Relaxed structures from a DFT study of these cases:
- the reaction RuO4 → RuO3* + O* on bare Cu(111)
- RuO4 adsorbed on bare Cu(111)

They can include metastable forms and reference structures, such as a clean host or a free molecule. Learned potentials proposed many of the starting structures, and made any amorphous part.

A slab (Cu64O4Ru), relaxed in r2SCAN+rVV10 with the first 32 atoms held:
69
Lattice="10.07 0 0 -5.035 8.7209 0 0 0 22.5" pbc="T T F"
Cu 0 1.454 6
Cu 2.518 1.454 6
Cu 5.035 1.454 6
Cu 7.552 1.454 6
Cu -1.259 3.634 6
Cu 1.259 3.634 6
Cu 3.776 3.634 6
Cu 6.294 3.634 6
Cu -2.518 5.814 6
Cu 0 5.814 6
Cu 2.518 5.814 6
Cu 5.035 5.814 6
Cu -3.776 7.994 6
Cu -1.259 7.994 6
Cu 1.259 7.994 6
Cu 3.776 7.994 6
Cu 1.259 0.727 8.056
Cu 3.776 0.727 8.056
Cu 6.294 0.727 8.056
Cu 8.811 0.727 8.056
Cu 0 2.907 8.056
Cu 2.518 2.907 8.056
Cu 5.035 2.907 8.056
Cu 7.552 2.907 8.056
Cu -1.259 5.087 8.056
Cu 1.259 5.087 8.056
Cu 3.776 5.087 8.056
Cu 6.294 5.087 8.056
Cu -2.518 7.267 8.056
Cu 0 7.267 8.056
Cu 2.518 7.267 8.056
Cu 5.035 7.267 8.056
Cu 10.066 0.002 10.078
Cu -1.263 2.196 10.112
Cu 1.255 2.196 10.111
Cu 3.768 2.18 10.087
Cu 6.294 2.18 10.088
Cu -0.003 4.344 10.09
Cu -2.51 4.369 10.121
Cu 2.503 4.369 10.119
Cu 5.031 4.368 10.087
Cu -3.767 6.535 10.112
Cu 3.761 6.536 10.111
Cu -1.278 6.551 10.091
Cu 1.272 6.551 10.09
Cu -2.509 8.716 10.112
Cu -0.003 8.71 10.121
Cu 2.501 8.716 10.112
Cu -0.003 5.816 11.976
Cu -0.005 1.435 12.126
Cu 2.511 1.455 12.113
Cu 5.03 1.491 12.111
Cu 7.549 1.455 12.116
Cu 3.801 3.619 12.11
Cu 6.259 3.62 12.111
Cu 5.03 5.819 12.113
Cu -3.8 8.008 12.126
Cu 3.79 8.008 12.126
Cu -1.283 3.567 12.214
Cu 1.275 3.566 12.212
Cu -2.593 5.835 12.213
Cu 2.584 5.834 12.212
Cu -1.315 8.048 12.213
Cu 1.304 8.048 12.214
O -1.365 5.034 13.527
O 1.349 5.035 13.523
O -0.007 7.385 13.527
Ru -0.007 5.817 14.631
O -0.005 5.823 16.287

A slab (Cu64O4Ru), relaxed in r2SCAN+rVV10 with the first 32 atoms held:
69
Lattice="10.07 0 0 -5.035 8.7209 0 0 0 22.5" pbc="T T F"
Cu 0 1.454 6
Cu 2.518 1.454 6
Cu 5.035 1.454 6
Cu 7.552 1.454 6
Cu -1.259 3.634 6
Cu 1.259 3.634 6
Cu 3.776 3.634 6
Cu 6.294 3.634 6
Cu -2.518 5.814 6
Cu 0 5.814 6
Cu 2.518 5.814 6
Cu 5.035 5.814 6
Cu -3.776 7.994 6
Cu -1.259 7.994 6
Cu 1.259 7.994 6
Cu 3.776 7.994 6
Cu 1.259 0.727 8.056
Cu 3.776 0.727 8.056
Cu 6.294 0.727 8.056
Cu 8.811 0.727 8.056
Cu 0 2.907 8.056
Cu 2.518 2.907 8.056
Cu 5.035 2.907 8.056
Cu 7.552 2.907 8.056
Cu -1.259 5.087 8.056
Cu 1.259 5.087 8.056
Cu 3.776 5.087 8.056
Cu 6.294 5.087 8.056
Cu -2.518 7.267 8.056
Cu 0 7.267 8.056
Cu 2.518 7.267 8.056
Cu 5.035 7.267 8.056
Cu 10.052 -0.001 10.113
Cu -1.254 2.185 10.078
Cu 1.254 2.196 10.117
Cu 3.77 2.175 10.075
Cu 6.291 2.184 10.091
Cu 2.505 4.338 10.062
Cu -2.515 4.364 10.089
Cu 0.009 4.376 10.138
Cu 5.026 4.388 10.121
Cu -1.247 6.541 10.129
Cu 1.251 6.548 10.101
Cu 6.274 6.54 10.114
Cu 3.783 6.556 10.088
Cu -2.504 8.703 10.113
Cu -0.005 8.717 10.099
Cu 2.521 8.717 10.124
Cu 2.595 5.721 11.986
Cu 2.508 1.445 12.124
Cu -0.001 1.467 12.122
Cu 5.026 1.507 12.102
Cu 7.569 1.51 12.121
Cu -1.288 3.619 12.112
Cu 3.799 3.573 12.099
Cu 6.295 3.643 12.14
Cu -2.561 5.802 12.109
Cu -3.769 8.013 12.122
Cu 1.272 8.144 12.132
Cu -0.081 5.753 12.224
Cu -1.296 8.026 12.244
Cu 1.268 3.58 12.26
Cu 5.054 5.804 12.268
Cu 3.78 8.061 12.264
O 1.412 5.112 13.523
O 3.656 6.552 13.522
O 0.098 7.328 13.484
Ru 1.858 6.858 14.274
O 1.993 7.401 15.827

A slab (Cu64O4Ru), relaxed in r2SCAN+rVV10 with the first 32 atoms held:
69
Lattice="10.07 0 0 -5.035 8.7209 0 0 0 22.5" pbc="T T F"
Cu 0 1.454 6
Cu 2.518 1.454 6
Cu 5.035 1.454 6
Cu 7.552 1.454 6
Cu -1.259 3.634 6
Cu 1.259 3.634 6
Cu 3.776 3.634 6
Cu 6.294 3.634 6
Cu -2.518 5.814 6
Cu 0 5.814 6
Cu 2.518 5.814 6
Cu 5.035 5.814 6
Cu -3.776 7.994 6
Cu -1.259 7.994 6
Cu 1.259 7.994 6
Cu 3.776 7.994 6
Cu 1.259 0.727 8.056
Cu 3.776 0.727 8.056
Cu 6.294 0.727 8.056
Cu 8.811 0.727 8.056
Cu 0 2.907 8.056
Cu 2.518 2.907 8.056
Cu 5.035 2.907 8.056
Cu 7.552 2.907 8.056
Cu -1.259 5.087 8.056
Cu 1.259 5.087 8.056
Cu 3.776 5.087 8.056
Cu 6.294 5.087 8.056
Cu -2.518 7.267 8.056
Cu 0 7.267 8.056
Cu 2.518 7.267 8.056
Cu 5.035 7.267 8.056
Cu 10.066 0.002 10.068
Cu -1.266 2.196 10.105
Cu 1.258 2.196 10.104
Cu 3.776 2.183 10.09
Cu 6.287 2.184 10.09
Cu -0.004 4.347 10.082
Cu -2.505 4.372 10.148
Cu 2.498 4.371 10.147
Cu 5.032 4.359 10.09
Cu -3.77 6.533 10.105
Cu 3.762 6.533 10.104
Cu -1.276 6.55 10.081
Cu 1.269 6.551 10.082
Cu -2.508 8.719 10.105
Cu -0.004 8.704 10.148
Cu 2.5 8.719 10.105
Cu -0.006 5.818 11.979
Cu -0.005 1.419 12.102
Cu 2.521 1.462 12.112
Cu 5.03 1.472 12.133
Cu 7.538 1.462 12.113
Cu 3.786 3.628 12.132
Cu 6.275 3.628 12.133
Cu 5.03 5.807 12.112
Cu -3.815 8.016 12.102
Cu 3.804 8.016 12.102
Cu -1.298 3.583 12.224
Cu 1.289 3.582 12.222
Cu -2.588 5.815 12.223
Cu 2.577 5.814 12.222
Cu -1.295 8.054 12.223
Cu 1.283 8.053 12.224
O -0.002 4.245 13.559
O -1.359 6.598 13.555
O 1.358 6.6 13.559
Ru -0.002 5.814 14.649
O 0.006 5.818 16.305

A slab (Cu64O4Ru), relaxed in r2SCAN+rVV10 with the first 32 atoms held:
69
Lattice="10.07 0 0 -5.035 8.7209 0 0 0 22.5" pbc="T T F"
Cu 0 1.454 6
Cu 2.518 1.454 6
Cu 5.035 1.454 6
Cu 7.552 1.454 6
Cu -1.259 3.634 6
Cu 1.259 3.634 6
Cu 3.776 3.634 6
Cu 6.294 3.634 6
Cu -2.518 5.814 6
Cu 0 5.814 6
Cu 2.518 5.814 6
Cu 5.035 5.814 6
Cu -3.776 7.994 6
Cu -1.259 7.994 6
Cu 1.259 7.994 6
Cu 3.776 7.994 6
Cu 1.259 0.727 8.056
Cu 3.776 0.727 8.056
Cu 6.294 0.727 8.056
Cu 8.811 0.727 8.056
Cu 0 2.907 8.056
Cu 2.518 2.907 8.056
Cu 5.035 2.907 8.056
Cu 7.552 2.907 8.056
Cu -1.259 5.087 8.056
Cu 1.259 5.087 8.056
Cu 3.776 5.087 8.056
Cu 6.294 5.087 8.056
Cu -2.518 7.267 8.056
Cu 0 7.267 8.056
Cu 2.518 7.267 8.056
Cu 5.035 7.267 8.056
Cu 2.508 0.006 10.076
Cu 10.063 0.003 10.078
Cu -1.269 2.197 10.115
Cu 1.256 2.195 10.104
Cu 3.77 2.188 10.093
Cu 6.292 2.187 10.089
Cu -0.002 4.344 10.104
Cu -2.512 4.371 10.125
Cu 2.497 4.373 10.142
Cu 5.031 4.365 10.089
Cu -3.761 6.533 10.122
Cu -1.27 6.538 10.08
Cu 1.268 6.548 10.091
Cu 3.768 6.535 10.105
Cu 0.013 8.716 10.111
Cu 2.503 8.713 10.118
Cu 0.005 5.855 12.012
Cu -0.016 1.428 12.119
Cu 2.528 1.431 12.114
Cu 7.526 1.441 12.124
Cu 5.027 1.469 12.131
Cu 3.796 3.638 12.13
Cu 6.259 3.627 12.115
Cu 5.053 5.822 12.126
Cu -3.788 8.01 12.125
Cu -1.294 8.045 12.087
Cu 3.801 8.016 12.116
Cu -1.31 3.567 12.205
Cu 1.288 3.556 12.192
Cu 2.587 5.844 12.201
Cu -2.539 5.864 12.238
Cu 1.233 8.034 12.247
O -1.181 5.088 13.518
O 1.236 6.488 13.567
O 1.22 3.752 14.055
Ru 0.347 5.205 14.69
O 0.139 5.488 16.314

A slab (Cu64O4Ru), relaxed in r2SCAN+rVV10 with the first 32 atoms held:
69
Lattice="10.07 0 0 -5.035 8.7209 0 0 0 22.5" pbc="T T F"
Cu 0 1.454 6
Cu 2.518 1.454 6
Cu 5.035 1.454 6
Cu 7.552 1.454 6
Cu -1.259 3.634 6
Cu 1.259 3.634 6
Cu 3.776 3.634 6
Cu 6.294 3.634 6
Cu -2.518 5.814 6
Cu 0 5.814 6
Cu 2.518 5.814 6
Cu 5.035 5.814 6
Cu -3.776 7.994 6
Cu -1.259 7.994 6
Cu 1.259 7.994 6
Cu 3.776 7.994 6
Cu 1.259 0.727 8.056
Cu 3.776 0.727 8.056
Cu 6.294 0.727 8.056
Cu 8.811 0.727 8.056
Cu 0 2.907 8.056
Cu 2.518 2.907 8.056
Cu 5.035 2.907 8.056
Cu 7.552 2.907 8.056
Cu -1.259 5.087 8.056
Cu 1.259 5.087 8.056
Cu 3.776 5.087 8.056
Cu 6.294 5.087 8.056
Cu -2.518 7.267 8.056
Cu 0 7.267 8.056
Cu 2.518 7.267 8.056
Cu 5.035 7.267 8.056
Cu -1.257 2.176 10.082
Cu 1.254 2.199 10.12
Cu 3.762 2.182 10.082
Cu 6.289 2.179 10.086
Cu -2.517 4.366 10.088
Cu 0.006 4.367 10.113
Cu 2.503 4.364 10.113
Cu 5.026 4.365 10.086
Cu -3.773 6.548 10.086
Cu 1.256 6.542 10.098
Cu 3.764 6.546 10.119
Cu -1.255 6.551 10.112
Cu -2.504 8.711 10.122
Cu -0.008 8.715 10.111
Cu 2.523 8.717 10.097
Cu 5.014 8.709 10.121
Cu -0.009 1.442 12.125
Cu 2.509 1.451 12.123
Cu 5.012 1.501 12.108
Cu 7.549 1.498 12.108
Cu -1.295 3.6 12.107
Cu 3.802 3.614 12.109
Cu 6.288 3.636 12.132
Cu -2.552 5.797 12.122
Cu -0.068 5.756 12.115
Cu 2.608 5.78 12.138
Cu 5.078 5.805 12.11
Cu -3.784 7.996 12.127
Cu 1.236 8.106 12.091
Cu 1.224 3.58 12.252
Cu -1.284 8.037 12.271
Cu 3.81 7.992 12.266
O 1.563 4.966 13.61
O 2.354 7.607 13.594
O -0.45 6.907 13.668
Ru 1.147 6.534 14.639
O 1.195 6.569 16.292

A slab (Cu64O4Ru), relaxed in r2SCAN+rVV10 with the first 32 atoms held:
69
Lattice="10.07 0 0 -5.035 8.7209 0 0 0 22.5" pbc="T T F"
Cu 0 1.454 6
Cu 2.518 1.454 6
Cu 5.035 1.454 6
Cu 7.552 1.454 6
Cu -1.259 3.634 6
Cu 1.259 3.634 6
Cu 3.776 3.634 6
Cu 6.294 3.634 6
Cu -2.518 5.814 6
Cu 0 5.814 6
Cu 2.518 5.814 6
Cu 5.035 5.814 6
Cu -3.776 7.994 6
Cu -1.259 7.994 6
Cu 1.259 7.994 6
Cu 3.776 7.994 6
Cu 1.259 0.727 8.056
Cu 3.776 0.727 8.056
Cu 6.294 0.727 8.056
Cu 8.811 0.727 8.056
Cu 0 2.907 8.056
Cu 2.518 2.907 8.056
Cu 5.035 2.907 8.056
Cu 7.552 2.907 8.056
Cu -1.259 5.087 8.056
Cu 1.259 5.087 8.056
Cu 3.776 5.087 8.056
Cu 6.294 5.087 8.056
Cu -2.518 7.267 8.056
Cu 0 7.267 8.056
Cu 2.518 7.267 8.056
Cu 5.035 7.267 8.056
Cu 0.01 0 10.099
Cu 1.248 2.186 10.076
Cu 3.766 2.195 10.12
Cu 6.292 2.161 10.075
Cu 8.808 2.179 10.079
Cu 5.029 4.328 10.056
Cu -2.52 4.388 10.121
Cu -0.003 4.382 10.116
Cu 2.524 4.373 10.132
Cu -1.266 6.544 10.135
Cu 1.267 6.537 10.144
Cu -3.76 6.553 10.084
Cu 3.766 6.551 10.075
Cu -2.527 8.714 10.141
Cu -0.012 8.71 10.103
Cu 2.5 8.711 10.116
Cu 5.08 5.729 11.954
Cu -0.008 1.481 12.125
Cu 2.488 1.49 12.117
Cu 5.026 1.49 12.115
Cu 7.558 1.473 12.115
Cu -1.263 3.615 12.127
Cu 1.236 3.616 12.111
Cu 6.322 3.571 12.092
Cu 3.758 8.058 12.12
Cu -0.012 5.743 12.217
Cu -2.535 5.775 12.246
Cu 2.515 5.832 12.199
Cu -3.818 8.04 12.235
Cu -1.325 8.07 12.203
Cu 1.297 8.051 12.225
Cu 3.773 3.606 12.257
O -0.037 7.272 13.285
O 3.847 5.247 13.558
O -3.741 6.632 13.638
Ru 4.552 6.904 14.198
O 3.984 7.78 15.483

A slab (Cu64O4Ru, net moment 0.8 μB), relaxed in r2SCAN+rVV10 with the first 32 atoms held:
69
Lattice="10.07 0 0 -5.035 8.7209 0 0 0 22.5" pbc="T T F"
Cu 0 1.454 6
Cu 2.518 1.454 6
Cu 5.035 1.454 6
Cu 7.552 1.454 6
Cu -1.259 3.634 6
Cu 1.259 3.634 6
Cu 3.776 3.634 6
Cu 6.294 3.634 6
Cu -2.518 5.814 6
Cu 0 5.814 6
Cu 2.518 5.814 6
Cu 5.035 5.814 6
Cu -3.776 7.994 6
Cu -1.259 7.994 6
Cu 1.259 7.994 6
Cu 3.776 7.994 6
Cu 1.259 0.727 8.056
Cu 3.776 0.727 8.056
Cu 6.294 0.727 8.056
Cu 8.811 0.727 8.056
Cu 0 2.907 8.056
Cu 2.518 2.907 8.056
Cu 5.035 2.907 8.056
Cu 7.552 2.907 8.056
Cu -1.259 5.087 8.056
Cu 1.259 5.087 8.056
Cu 3.776 5.087 8.056
Cu 6.294 5.087 8.056
Cu -2.518 7.267 8.056
Cu 0 7.267 8.056
Cu 2.518 7.267 8.056
Cu 5.035 7.267 8.056
Cu 0.01 0 10.099
Cu 1.248 2.186 10.075
Cu 3.766 2.195 10.119
Cu 6.293 2.162 10.074
Cu 8.808 2.178 10.079
Cu 5.029 4.328 10.057
Cu -2.521 4.389 10.122
Cu -0.003 4.382 10.115
Cu 2.523 4.373 10.13
Cu -1.266 6.545 10.133
Cu 1.266 6.536 10.143
Cu 3.767 6.549 10.076
Cu -3.761 6.553 10.085
Cu -2.527 8.715 10.138
Cu -0.011 8.71 10.102
Cu 2.502 8.71 10.116
Cu 5.082 5.724 11.959
Cu -0.007 1.481 12.124
Cu 2.488 1.492 12.115
Cu 5.027 1.49 12.113
Cu 7.559 1.471 12.115
Cu -1.263 3.615 12.127
Cu 1.234 3.617 12.11
Cu 6.323 3.57 12.092
Cu 3.76 8.057 12.121
Cu -0.014 5.744 12.214
Cu -2.535 5.777 12.248
Cu 2.512 5.833 12.194
Cu -3.814 8.044 12.232
Cu -1.324 8.074 12.198
Cu 1.298 8.05 12.224
Cu 3.771 3.605 12.254
O -0.04 7.273 13.282
O 3.826 5.242 13.559
O -3.724 6.651 13.637
Ru 4.554 6.893 14.193
O 4.01 7.809 15.472
